Relaxed surfaces of CaSiH (R-3m)

Miller indices refer to the conventional cell with roughly a = 3.8 Å, c = 25.2 Å. A slab's termination, or an adsorbate's site, needn't be the most stable one. Unless it was free, the lattice is the bulk crystal's, which may come from another functional.

A (0001) slab (2 Ca, 2 H and 2 Si atoms), relaxed in RPBE:
6
Lattice="3.8755 0 0 -1.9377 3.3562 0 0 0 21.9462" pbc="T T F"
H 0 0 7.487
Ca 1.938 1.119 8.318
Si 0 2.237 10.479
Si 1.938 1.119 11.467
Ca 0 2.237 13.628
H 0 0 14.459
